Relaxed surfaces of As2SnGe17 (R3m)

Miller indices refer to the conventional cell with roughly a = 4.0 Å, c = 102.1 Å. A slab's termination, or an adsorbate's site, needn't be the most stable one. Unless it was free, the lattice is the bulk crystal's, which may come from another functional.

A (0001) slab (2 As, 17 Ge and 1 Sn atoms), relaxed in r2SCAN+rVV10 with the first 14 atoms held:
20
Lattice="3.9911 0 0 -1.9956 3.4564 0 0 0 45.3382" pbc="T T F"
Ge 0 2.304 11.834
Ge 0 2.304 14.286
Ge 0 0 15.105
Ge 0 0 17.555
Ge 1.996 1.152 18.373
Ge 1.996 1.152 20.822
Ge 0 2.304 21.641
Ge 0 2.304 24.09
Ge 0 0 24.908
Ge 0 0 27.357
Ge 1.996 1.152 28.176
Ge 1.996 1.152 30.625
Ge 0 2.304 31.444
Ge 0 2.304 33.895
As 0 0 7.145
Sn 1.996 1.152 8.377
Ge 1.996 1.152 11.016
Ge 0 0 34.704
Ge 0 0 37.147
As 1.996 1.152 38.199

A (01-18) slab (8 As, 68 Ge and 4 Sn atoms), relaxed in r2SCAN+rVV10 with the first 30 atoms held:
80
Lattice="3.9911 0 0 0 34.8976 0 0 0 27.3679" pbc="T T F"
Ge 1.996 21.154 11.425
Ge 0 17.698 11.673
Ge 0 26.967 11.822
Ge 1.996 14.242 11.921
Ge 1.996 23.519 12.072
Ge 0 10.786 12.169
Ge 0 20.06 12.32
Ge 1.996 7.33 12.418
Ge 1.996 16.604 12.568
Ge 0 3.874 12.666
Ge 0 13.148 12.816
Ge 1.996 0.415 12.913
Ge 1.996 9.692 13.064
Sn 0 31.669 13.11
Ge 0 6.236 13.313
Ge 1.996 2.78 13.561
Ge 0 34.216 13.807
As 1.996 30.176 13.896
As 0 27.364 14.32
Ge 1.996 23.694 14.509
Ge 0 20.241 14.758
Ge 1.996 16.785 15.007
Ge 1.996 26.054 15.156
Ge 0 13.329 15.255
Ge 0 22.606 15.406
Ge 1.996 9.873 15.503
Ge 1.996 19.147 15.653
Ge 0 6.417 15.751
Ge 0 15.691 15.902
Ge 1.996 2.961 15.999
As 1.996 33.696 6.919
Ge 0 0.325 7.287
Ge 1.996 26.099 7.501
Ge 1.996 18.859 7.913
Ge 1.996 11.789 8.425
As 0 29.705 8.358
Ge 0 22.619 8.647
Ge 0 25.045 8.555
Ge 1.996 4.748 8.935
Ge 1.996 28.232 8.854
Ge 1.996 21.198 8.96
Ge 0 15.519 9.091
Ge 0 17.963 9.151
Ge 1.996 14.122 9.42
Sn 1.996 32.941 9.432
Ge 0 1.439 9.577
Ge 0 8.481 9.624
Ge 0 10.925 9.655
Ge 1.996 7.082 9.92
Ge 0 3.866 10.15
As 0 31.378 10.246
Ge 1.996 0.42 10.534
Ge 0 24.556 11.078
As 1.996 28.343 11.288
Ge 1.996 12.22 16.201
Ge 0 34.432 16.221
Ge 0 8.763 16.359
Sn 1.996 30.856 16.503
Ge 1.996 5.345 16.701
Ge 0 1.878 16.872
Ge 1.996 33.44 17.192
As 1.996 26.118 17.618
As 0 29.67 17.714
Ge 0 24.639 17.753
Ge 0 22.249 17.974
Ge 1.996 19.208 18.132
Ge 0 15.429 18.432
Ge 0 17.838 18.467
Ge 1.996 12.3 18.687
Ge 0 8.769 18.837
Ge 1.996 4.966 19.229
Ge 1.996 7.394 19.221
Ge 1.996 21.464 19.225
Ge 0 1.739 19.331
Ge 1.996 0.317 19.594
Ge 0 11.15 19.6
Ge 1.996 32.827 19.61
Ge 1.996 14.578 19.693
Sn 0 31.008 20.111
Ge 0 4.047 20.418

A (01-18) slab (8 As, 68 Ge and 4 Sn atoms), relaxed in r2SCAN+rVV10 with the first 30 atoms held:
80
Lattice="3.9911 0 0 0 34.8976 0 0 0 27.3679" pbc="T T F"
Ge 1.996 21.154 11.425
Ge 0 17.698 11.673
Ge 0 26.967 11.822
Ge 1.996 14.242 11.921
Ge 1.996 23.519 12.072
Ge 0 10.786 12.169
Ge 0 20.06 12.32
Ge 1.996 7.33 12.418
Ge 1.996 16.604 12.568
Ge 0 3.874 12.666
Ge 0 13.148 12.816
Ge 1.996 0.415 12.913
Ge 1.996 9.692 13.064
Sn 0 31.669 13.11
Ge 0 6.236 13.313
Ge 1.996 2.78 13.561
Ge 0 34.216 13.807
As 1.996 30.176 13.896
As 0 27.364 14.32
Ge 1.996 23.694 14.509
Ge 0 20.241 14.758
Ge 1.996 16.785 15.007
Ge 1.996 26.054 15.156
Ge 0 13.329 15.255
Ge 0 22.606 15.406
Ge 1.996 9.873 15.503
Ge 1.996 19.147 15.653
Ge 0 6.417 15.751
Ge 0 15.691 15.902
Ge 1.996 2.961 15.999
As 1.996 33.711 6.917
Ge 0 0.348 7.273
Ge 1.996 26.117 7.5
Ge 1.996 18.886 7.908
Ge 1.996 11.818 8.419
As 0 29.716 8.354
Ge 0 22.64 8.648
Ge 0 25.064 8.551
Ge 1.996 4.77 8.945
Ge 1.996 28.245 8.855
Ge 1.996 21.222 8.963
Ge 0 15.551 9.102
Ge 0 17.995 9.145
Ge 1.996 14.147 9.427
Sn 1.996 32.949 9.425
Ge 0 1.447 9.57
Ge 0 8.506 9.62
Ge 0 10.95 9.656
Ge 1.996 7.103 9.924
Ge 0 3.871 10.149
As 0 31.387 10.244
Ge 1.996 0.426 10.532
Ge 0 24.554 11.074
As 1.996 28.348 11.29
Ge 1.996 12.22 16.184
Ge 0 34.419 16.217
Ge 0 8.764 16.346
Sn 1.996 30.853 16.507
Ge 1.996 5.354 16.722
Ge 0 1.867 16.867
Ge 1.996 33.444 17.21
As 1.996 26.064 17.617
Ge 0 24.579 17.746
As 0 29.649 17.695
Ge 0 22.189 17.981
Ge 1.996 19.14 18.122
Ge 0 15.362 18.447
Ge 0 17.773 18.463
Ge 1.996 12.245 18.679
Ge 0 8.638 18.817
Ge 1.996 7.275 19.216
Ge 1.996 21.398 19.226
Ge 0 1.654 19.314
Ge 1.996 4.854 19.254
Ge 0 11.041 19.438
Ge 1.996 0.23 19.573
Ge 1.996 32.743 19.621
Ge 1.996 14.537 19.683
Sn 0 30.97 20.104
Ge 0 3.937 20.43

A (11-23) slab (12 As, 102 Ge and 6 Sn atoms), relaxed in r2SCAN+rVV10 with the first 44 atoms held:
120
Lattice="6.9128 0 0 -1.1521 33.7175 0 0 0 26.076" pbc="T T F"
As 2.304 33.201 10.895
Sn 1.152 0.713 10.968
Ge 1.152 3.35 11.124
Ge 5.761 4.169 11.173
Ge 5.761 6.617 11.318
Ge 3.456 7.434 11.366
Ge 3.456 9.88 11.511
Ge 1.152 10.697 11.56
Ge 1.152 13.142 11.705
Ge 5.761 13.959 11.753
Ge 5.761 16.403 11.898
Ge 3.456 17.22 11.946
Ge 3.456 19.665 12.091
Ge 1.152 20.482 12.14
Ge 1.152 22.927 12.285
Ge 5.761 23.745 12.333
Ge 5.761 26.192 12.478
Ge 3.456 27.003 12.526
Ge 3.456 29.446 12.671
As 1.152 30.487 12.733
As 5.761 33.083 12.887
Sn 4.609 0.595 12.96
Ge 4.609 3.232 13.116
Ge 2.304 4.051 13.165
Ge 2.304 6.499 13.31
Ge 0 7.316 13.358
Ge 0 9.762 13.503
Ge 4.609 10.579 13.552
Ge 4.609 13.023 13.697
Ge 2.304 13.841 13.745
Ge 2.304 16.285 13.89
Ge 0 17.102 13.939
Ge 0 19.547 14.083
Ge 4.609 20.364 14.132
Ge 4.609 22.809 14.277
Ge 2.304 23.627 14.325
Ge 2.304 26.074 14.47
Ge 0 26.885 14.519
Ge 0 29.328 14.663
As 4.609 30.369 14.725
As 2.304 32.965 14.879
Sn 1.152 0.477 14.952
Ge 1.152 3.114 15.108
Ge 5.761 3.933 15.157
Ge 6.014 6.897 6.997
Ge 3.683 10.173 7.238
Ge 0.984 2.787 7.289
Ge 1.38 13.491 7.415
Ge 5.993 16.774 7.592
Ge 6.16 4.482 7.662
Ge 3.859 7.773 7.848
Ge 3.679 20.024 7.751
Ge 1.433 23.308 7.913
Ge 1.551 11.107 8.051
Ge 3.207 27.108 8.134
Ge 6.151 14.392 8.232
Ge 3.839 17.656 8.407
As 0.26 0.568 8.451
Ge 1.548 20.927 8.597
Ge -0.784 24.004 8.757
Ge 5.43 26.271 8.859
Ge 4.429 3.658 9.107
Ge 2.058 4.254 9.087
As 1.275 30.7 9.119
Ge 2.224 6.709 9.3
Ge -0.083 7.558 9.307
Ge 3.155 29.261 9.35
Sn 4.848 1.114 9.414
Ge -0.033 9.998 9.507
Ge 4.563 10.811 9.51
Ge 4.588 13.257 9.697
Ge 2.268 14.074 9.709
Ge 2.293 16.525 9.889
Ge -0.03 17.326 9.896
Ge -0.006 19.784 10.077
Ge 4.556 20.526 10.067
Ge 4.563 22.98 10.305
Ge 2.238 23.835 10.259
Ge 2.383 26.329 10.42
Ge 0.043 27.106 10.545
Ge -0.027 29.536 10.78
As 4.635 30.581 10.783
Ge 5.789 6.387 15.338
Ge 3.413 7.054 15.453
Ge 3.421 9.539 15.506
Ge 1.142 10.44 15.574
Ge 1.122 12.894 15.726
Ge 5.71 13.699 15.795
Ge 5.743 16.17 15.904
Ge 3.417 16.975 15.985
Ge 3.429 19.44 16.1
Ge 1.094 20.215 16.185
Ge 1.073 22.691 16.251
Ge 5.668 23.573 16.394
Ge 3.55 26.994 16.52
Ge 5.861 26.057 16.55
Ge 3.727 29.581 16.819
Sn 4.582 0.549 16.967
Ge 1.901 5.743 16.977
Ge -0.189 9.116 17.14
As 1.894 31.206 17.088
As 5.773 33.07 17.122
Ge 4.844 10.589 17.161
Ge 0.291 29.41 17.203
Ge 2.39 3.335 17.3
Ge 2.667 13.876 17.319
Ge 4.895 3.176 17.371
Ge 0.353 17.16 17.504
Ge 6.626 6.681 17.716
Ge 4.95 20.456 17.699
Ge 2.613 23.617 17.875
Ge 4.827 12.909 18.043
Ge 1.962 25.912 17.995
Ge 2.51 16.179 18.207
As 5.427 30.714 18.192
Ge 0.18 19.453 18.414
Ge 4.82 22.754 18.644
Ge -0.053 27.227 18.566
As 2.299 32.829 18.911
Sn 1.345 0.906 18.96

A (11-26) slab (12 As, 102 Ge and 6 Sn atoms), relaxed in r2SCAN+rVV10 with the first 45 atoms held:
120
Lattice="6.9128 0 0 2.3043 33.8942 0 0 0 25.9162" pbc="T T F"
Sn 1.152 0.357 10.849
Ge 6.913 17.013 10.815
Ge 6.913 19.445 11.103
Ge 1.152 2.98 11.161
Ge 4.609 20.258 11.2
Ge 5.761 3.795 11.257
Ge 5.761 6.23 11.546
Ge 4.609 22.69 11.488
Ge 3.456 7.043 11.642
Ge 2.304 23.503 11.585
Ge 3.456 9.476 11.931
Ge 2.304 25.938 11.873
Ge 1.152 10.289 12.027
Ge 6.913 26.745 11.969
Ge 1.152 12.721 12.316
Ge 6.913 29.175 12.257
Ge 5.761 13.534 12.412
As 4.609 30.211 12.38
Ge 5.761 15.965 12.7
As 2.304 32.793 12.686
Sn 4.609 0.122 12.831
Ge 3.456 16.778 12.797
Ge 4.609 2.745 13.142
Ge 3.456 19.21 13.085
Ge 2.304 3.56 13.239
Ge 8.065 20.023 13.181
Ge 2.304 5.995 13.528
Ge 8.065 22.455 13.47
Ge 6.913 6.808 13.624
Ge 5.761 23.268 13.566
Ge 6.913 9.241 13.912
Ge 5.761 25.703 13.855
Ge 4.609 10.054 14.009
Ge 3.456 26.51 13.951
Ge 3.456 28.94 14.239
Ge 4.609 12.486 14.297
Ge 2.304 13.299 14.394
As 8.065 29.976 14.362
Ge 2.304 15.73 14.682
As 5.761 32.558 14.668
Ge 6.913 16.543 14.778
Sn 3.456 33.781 14.813
Ge 1.152 2.51 15.124
Ge 6.913 18.975 15.067
Ge 4.609 19.788 15.163
Ge 6.031 6.782 7.227
Ge 6.821 18.964 7.207
Ge 4.974 23.143 7.157
Ge 0.947 2.642 7.29
Ge 6.728 27.065 7.602
Ge 0.904 10.656 7.68
Ge 5.109 20.673 7.735
Ge 6.128 4.319 7.779
Ge 5.672 14.161 8.04
Ge 2.726 23.869 8.004
Ge 3.807 7.507 8.112
As 0.239 0.371 8.327
Ge 2.045 26.145 8.255
Ge 3.149 9.807 8.373
Ge 5.986 16.746 8.521
Ge 7.696 12.923 8.709
As 4.773 30.624 8.779
Ge 6.669 29.163 8.929
Ge 3.345 19.725 9.109
Ge 7.871 20.363 9.091
Ge 4.417 3.38 9.182
Ge 2.047 3.971 9.166
Ge 3.78 17.366 9.25
Sn 4.851 0.815 9.394
Ge 8.004 22.815 9.486
Ge 5.695 23.714 9.518
Ge 2.185 6.408 9.555
Ge 6.796 7.306 9.592
Ge 5.845 26.184 9.828
Ge 6.971 9.748 9.888
Ge 3.514 26.955 9.992
Ge 4.674 10.633 10.062
Ge 4.757 13.099 10.203
Ge 2.367 13.721 10.384
Ge 3.45 29.368 10.377
As 8.117 30.421 10.449
As 5.734 32.855 10.541
Ge 2.289 16.145 10.708
Ge 5.713 3.192 15.308
Ge 4.489 22.232 15.448
Ge 5.707 5.666 15.5
Ge 3.34 6.397 15.737
Ge 2.119 23.012 15.7
Ge 3.388 8.881 15.873
Ge 2.397 25.499 15.925
Ge 7.034 26.506 15.944
Ge 1.092 9.788 16.05
Ge 1.234 12.243 16.342
Ge 5.839 13.156 16.395
Ge 7.207 29.062 16.414
Ge 3.111 18.634 16.654
Ge 5.94 15.617 16.784
Ge 3.557 16.273 16.777
Ge 3.759 28.858 16.77
As 5.364 30.651 16.758
As 2.313 32.536 16.904
Sn 6.857 33.703 16.864
Ge 6.052 22.993 17.15
Ge 7.287 6.519 17.164
Ge 2.272 2.603 17.317
Ge 5.45 25.314 17.326
Ge 7.818 19.294 17.368
Ge 4.781 2.386 17.458
Ge 4.926 9.735 17.542
Ge 2.329 5.17 17.76
Ge 4.224 12.031 17.834
As 8.912 30.134 17.836
Ge 8.17 21.908 17.89
Ge 3.429 26.576 17.985
Ge 1.81 15.294 18.146
Ge 7.158 8.807 18.218
Ge 1.988 12.806 18.699
Ge 7.013 17.011 18.663
As 5.734 32.136 18.69
Sn 1.343 0.099 18.826

A (11-20) slab (12 As, 102 Ge and 6 Sn atoms), relaxed in r2SCAN+rVV10 with the first 40 atoms held:
120
Lattice="6.9128 0 0 2.3043 33.6584 0 0 0 24.2578" pbc="T T F"
Sn 4.609 1.069 11.131
Ge 4.609 3.711 11.131
Ge 2.304 4.532 11.131
Ge 2.304 6.984 11.131
Ge 6.913 7.802 11.131
Ge 6.913 10.252 11.131
Ge 4.609 11.071 11.131
Ge 4.609 13.52 11.131
Ge 2.304 14.338 11.131
Ge 2.304 16.787 11.131
Ge 6.913 17.606 11.131
Ge 6.913 20.054 11.131
Ge 4.609 20.873 11.131
Ge 4.609 23.323 11.131
Ge 2.304 24.141 11.131
Ge 2.304 26.593 11.131
Ge 6.913 27.406 11.131
Ge 6.913 29.853 11.131
As 4.609 30.896 11.131
As 2.304 33.496 11.131
Sn 1.152 1.069 13.127
Ge 1.152 3.711 13.127
Ge 5.761 4.532 13.127
Ge 5.761 6.984 13.127
Ge 3.456 7.802 13.127
Ge 3.456 10.252 13.127
Ge 1.152 11.071 13.127
Ge 1.152 13.52 13.127
Ge 5.761 14.338 13.127
Ge 5.761 16.787 13.127
Ge 3.456 17.606 13.127
Ge 3.456 20.054 13.127
Ge 8.065 20.873 13.127
Ge 8.065 23.323 13.127
Ge 5.761 24.141 13.127
Ge 5.761 26.593 13.127
Ge 3.456 27.406 13.127
Ge 3.456 29.853 13.127
As 8.065 30.896 13.127
As 5.761 33.496 13.127
Ge 4.773 3.709 6.839
Ge 2.522 7.097 6.82
Ge 7.124 10.371 6.807
Ge 4.809 13.645 6.82
Ge 2.512 16.92 6.817
Ge 7.109 20.184 6.792
Ge 4.852 23.474 6.751
Ge 6.834 27.791 7.053
As 9.109 33.398 7.112
Ge 2.678 4.753 7.577
Ge 7.282 8.034 7.578
Ge 4.978 11.305 7.579
Ge 2.665 14.58 7.588
Ge 7.271 17.852 7.577
Ge 4.969 21.133 7.567
Ge 2.635 24.241 7.556
Ge 1.958 26.527 7.6
As 5.141 31.044 7.554
Sn 4.745 1.215 7.9
Ge 7.06 29.88 8.503
As 8.621 31.686 8.873
Sn 1.177 0.99 9.072
Ge 1.144 3.674 9.109
Ge 5.712 4.486 9.063
Ge 5.759 6.952 9.119
Ge 3.435 7.767 9.084
Ge 3.447 10.233 9.116
Ge 1.12 11.036 9.077
Ge 1.132 13.5 9.119
Ge 5.725 14.319 9.081
Ge 5.744 16.782 9.12
Ge 3.421 17.59 9.08
Ge 3.436 20.056 9.114
Ge 8.007 20.82 9.066
Ge 5.669 24.167 9.061
Ge 5.842 26.647 9.074
Ge 3.565 30.055 9.093
As 5.604 33.061 9.082
Ge 7.996 23.289 9.155
Ge 3.509 27.532 9.15
Ge 4.6 3.674 15.149
Ge 2.302 6.952 15.139
Ge 6.903 10.233 15.142
Ge 4.589 13.5 15.139
Ge 2.288 16.782 15.137
Ge 6.892 20.056 15.144
Ge 4.54 23.289 15.103
Ge 6.966 27.532 15.107
Sn 4.634 0.99 15.186
Ge 2.255 4.486 15.195
Ge 6.892 7.767 15.174
Ge 4.576 11.036 15.181
Ge 2.269 14.319 15.177
Ge 6.878 17.59 15.178
Ge 4.55 20.82 15.192
Ge 2.212 24.167 15.197
Ge 2.386 26.647 15.184
Ge 7.021 30.055 15.165
As 9.06 33.061 15.176
As 5.164 31.686 15.384
Ge 3.603 29.88 15.754
Sn 1.289 1.215 16.358
Ge 6.135 4.753 16.68
Ge 3.826 8.034 16.68
Ge 1.521 11.305 16.679
Ge 6.121 14.58 16.669
Ge 3.815 17.852 16.681
Ge 1.512 21.133 16.691
Ge 6.091 24.241 16.702
Ge 5.414 26.527 16.658
As 8.598 31.044 16.704
As 5.653 33.398 17.146
Ge 3.377 27.791 17.204
Ge 1.317 3.709 17.419
Ge 5.979 7.097 17.438
Ge 1.353 13.645 17.438
Ge 5.968 16.92 17.441
Ge 3.668 10.371 17.451
Ge 3.653 20.184 17.466
Ge 8.309 23.474 17.506

A (1 1 -2 21) slab (12 As, 102 Ge and 6 Sn atoms), relaxed in r2SCAN+rVV10 with the first 46 atoms held:
120
Lattice="6.9128 0 0 -1.1521 36.442 0 0 0 25.2059" pbc="T T F"
Ge 0 1.087 10.552
Ge 0 11.671 10.623
Ge 0 22.253 10.693
Ge 0 32.985 10.826
Ge 1.152 7.132 10.9
Ge 1.152 17.716 10.971
Ge 4.609 33.743 11.141
Ge 5.761 7.888 11.214
As 5.761 28.642 11.185
Ge 5.761 18.473 11.285
Ge 0 3.349 11.49
Ge 0 13.933 11.562
Ge 0 24.513 11.631
Sn 3.456 29.78 11.657
Ge 4.609 4.106 11.804
Ge 4.609 14.689 11.876
As 4.609 25.476 12.031
Ge 4.609 36.008 12.081
Ge 5.761 10.15 12.152
Ge 5.761 20.737 12.225
Ge 3.456 0.322 12.395
Ge 3.456 10.906 12.466
Ge 3.456 21.488 12.536
Ge 4.609 6.367 12.743
Ge 3.456 32.22 12.669
Ge 4.609 16.952 12.814
As 2.304 27.878 13.028
Ge 1.152 32.978 12.984
Ge 2.304 7.124 13.057
Ge 2.304 17.708 13.128
Ge 3.456 2.585 13.334
Ge 3.456 13.168 13.405
Ge 3.456 23.748 13.474
Sn 0 29.015 13.5
Ge 1.152 3.341 13.647
Ge 1.152 13.924 13.719
As 1.152 24.711 13.874
Ge 1.152 35.243 13.924
Ge 2.304 9.385 13.995
Ge 2.304 19.972 14.068
Ge 5.761 35.999 14.238
Ge 0 10.141 14.309
Ge 0 20.723 14.38
Ge 0 31.455 14.513
Ge 1.152 5.603 14.586
Ge 1.152 16.187 14.658
Ge -0.128 33.788 6.999
Ge 1.01 7.93 7.143
Ge 1.108 18.603 7.211
As -0.829 31.313 7.349
Ge 0.327 5.39 7.519
Ge 0.328 16.076 7.62
Ge 5.053 35.259 7.924
Ge -0.634 20.089 8.039
Ge 6.18 1.33 8.09
Ge 6.198 9.343 8.063
Ge 6.167 11.86 8.172
Ge -0.267 24.861 8.291
Sn 3.726 31.503 8.346
Ge 3.2 22.94 8.452
Ge 5.091 5.648 8.556
Ge 5.084 16.359 8.624
Ge 5.645 22.438 8.619
As 5.03 26.528 8.75
Ge 3.938 1.742 9.043
Ge 3.312 33.979 8.998
Ge 4.482 7.944 9.058
Ge 3.957 12.359 9.135
Ge 4.511 18.682 9.106
As 2.4 29.425 9.21
Ge 0.933 34.514 9.205
Ge 2.135 8.649 9.275
Ge 2.118 19.314 9.418
Ge 3.477 4.095 9.597
Ge 3.499 14.738 9.66
Ge 3.465 24.987 9.826
Sn 0.06 30.583 9.774
Ge 1.097 4.892 9.874
Ge 1.105 15.481 9.944
As 1.171 26 10.031
Ge 2.298 0.329 10.184
Ge 2.311 10.913 10.252
Ge 2.331 21.583 10.336
Ge 4.574 32.082 14.87
Ge 5.757 6.37 14.956
Ge 5.766 16.952 15.03
Ge -0.055 22.986 15.219
Ge 0.042 1.795 15.268
Ge 0.051 12.384 15.335
Ge 4.568 2.559 15.549
As 5.856 27.735 15.538
Ge 4.582 13.189 15.614
Sn 2.916 28.473 15.556
As 4.565 23.977 15.715
Ge 4.79 34.38 15.786
Ge 5.93 8.631 15.936
Ge 5.971 19.215 16
Ge 4.111 4.933 16.075
Ge 2.43 35.086 16.084
Ge 3.583 9.337 16.151
Ge 4.121 15.546 16.171
Ge 3.611 19.792 16.222
Ge 3.195 22.134 16.51
Ge 2.98 0.952 16.575
Ge 2.97 11.632 16.653
Ge 1.094 31.297 16.715
As 0.985 27.108 16.84
Ge 3.591 30.787 16.765
Ge 1.9 5.423 17.038
Ge 1.866 7.94 17.147
Ge 1.889 16.002 17.132
Ge 0.676 33.704 17.123
Ge 1.857 18.529 17.29
As 1.022 22.513 17.422
Ge 0.822 1.202 17.59
Ge 0.821 11.888 17.69
Sn -0.491 29.281 17.761
Ge -1.096 35.114 17.984
Ge 0.14 9.35 18.07
Ge 0.187 20.119 18.1

A (11-26) slab (12 As, 102 Ge and 6 Sn atoms), relaxed in r2SCAN+rVV10 with the first 46 atoms held:
120
Lattice="6.9128 0 0 2.3043 33.8942 0 0 0 25.8959" pbc="T T F"
Ge 1.152 13.191 10.733
Ge 5.761 14.003 10.829
As 4.609 30.681 10.797
Ge 5.761 16.435 11.118
As 2.304 33.263 11.103
Sn 4.609 0.592 11.248
Ge 3.456 17.248 11.214
Ge 3.456 19.68 11.502
Ge 4.609 3.215 11.559
Ge 8.065 20.493 11.599
Ge 2.304 4.03 11.656
Ge 2.304 6.465 11.945
Ge 8.065 22.925 11.887
Ge 6.913 7.278 12.041
Ge 5.761 23.738 11.983
Ge 6.913 9.711 12.33
Ge 5.761 26.173 12.272
Ge 4.609 10.524 12.426
Ge 3.456 26.98 12.368
Ge 4.609 12.956 12.714
Ge 3.456 29.41 12.656
Ge 2.304 13.769 12.811
As 8.065 30.446 12.779
Ge 2.304 16.2 13.099
As 5.761 33.028 13.085
Sn 1.152 0.357 13.23
Ge 6.913 17.013 13.196
Ge 1.152 2.98 13.541
Ge 6.913 19.445 13.484
Ge 5.761 3.795 13.638
Ge 4.609 20.258 13.58
Ge 5.761 6.23 13.926
Ge 4.609 22.69 13.869
Ge 3.456 7.043 14.023
Ge 2.304 23.503 13.965
Ge 3.456 9.476 14.311
Ge 2.304 25.938 14.254
Ge 6.913 26.745 14.35
Ge 1.152 10.289 14.408
Ge 6.913 29.175 14.638
Ge 1.152 12.721 14.696
Ge 5.761 13.534 14.793
As 4.609 30.211 14.761
Ge 5.761 15.965 15.081
As 2.304 32.793 15.067
Ge 3.456 16.778 15.177
Ge 4.923 3.794 7.221
Ge 5.668 15.978 7.232
Ge 3.815 20.16 7.185
As 9.018 32.913 7.539
Ge 5.579 24.061 7.6
Sn 4.974 1.007 7.67
Ge 6.646 7.621 7.724
Ge 3.962 17.687 7.752
Ge 1.543 20.89 7.985
Ge 3.299 27.31 7.954
Ge 4.527 11.132 8.069
Ge 2.755 4.561 8.16
Ge 2.098 6.868 8.215
Ge 7.765 23.153 8.343
Ge 4.846 13.735 8.526
As 8.107 30.635 8.578
Ge 6.542 9.887 8.74
Ge 5.448 26.296 8.668
Ge 2.193 16.731 9.113
Ge 6.724 17.376 9.115
As 5.703 33.437 9.123
Sn 1.073 0.744 9.196
Ge 3.265 29.445 9.181
Ge 2.653 14.381 9.264
Ge 1.11 3.424 9.531
Ge 6.844 19.833 9.492
Ge 4.533 20.736 9.549
Ge 5.689 4.25 9.601
Ge 4.693 23.202 9.826
Ge 5.81 6.721 9.911
Ge 2.364 24.038 10.011
Ge 3.513 7.577 10.059
Ge 3.601 10.056 10.223
Ge 2.372 26.528 10.208
Ge 6.933 27.245 10.343
Ge 1.217 10.739 10.4
Ge 6.938 29.715 10.684
Sn 6.8 33.883 15.367
Ge 3.375 19.22 15.502
Ge 4.602 2.705 15.569
Ge 2.266 3.485 15.683
Ge 7.916 19.956 15.697
Ge 2.258 5.942 15.901
Ge 8.06 22.43 15.903
Ge 5.766 23.31 15.987
Ge 6.849 6.756 16.069
Ge 5.804 25.792 16.3
Ge 6.985 9.221 16.351
Ge 4.685 10.133 16.42
Ge 3.442 26.406 16.39
Ge 3.449 28.902 16.452
Ge 1.964 15.584 16.646
As 8.151 30.016 16.639
Ge 4.801 12.589 16.794
Ge 2.417 13.233 16.797
Sn 1.438 0.095 16.902
Ge 4.979 20.073 17.132
Ge 6.134 3.629 17.227
Ge 6.681 16.234 17.379
Ge 2.698 23.414 17.527
As 5.727 32.414 17.597
Ge 3.713 6.734 17.651
Ge 6.976 18.835 17.839
Ge 1.397 2.629 17.901
Ge 3.043 9.041 17.851
Ge 6.717 28.459 17.85
Ge 4.861 22.358 18.129
Ge 7.566 12.27 18.161
As 4.877 30.03 18.168
Ge 5.982 5.88 18.281
Ge 2.407 25.627 18.528
Ge 6.785 26.115 18.601
Ge 0.813 9.783 18.714
Ge 5.861 13.987 18.674
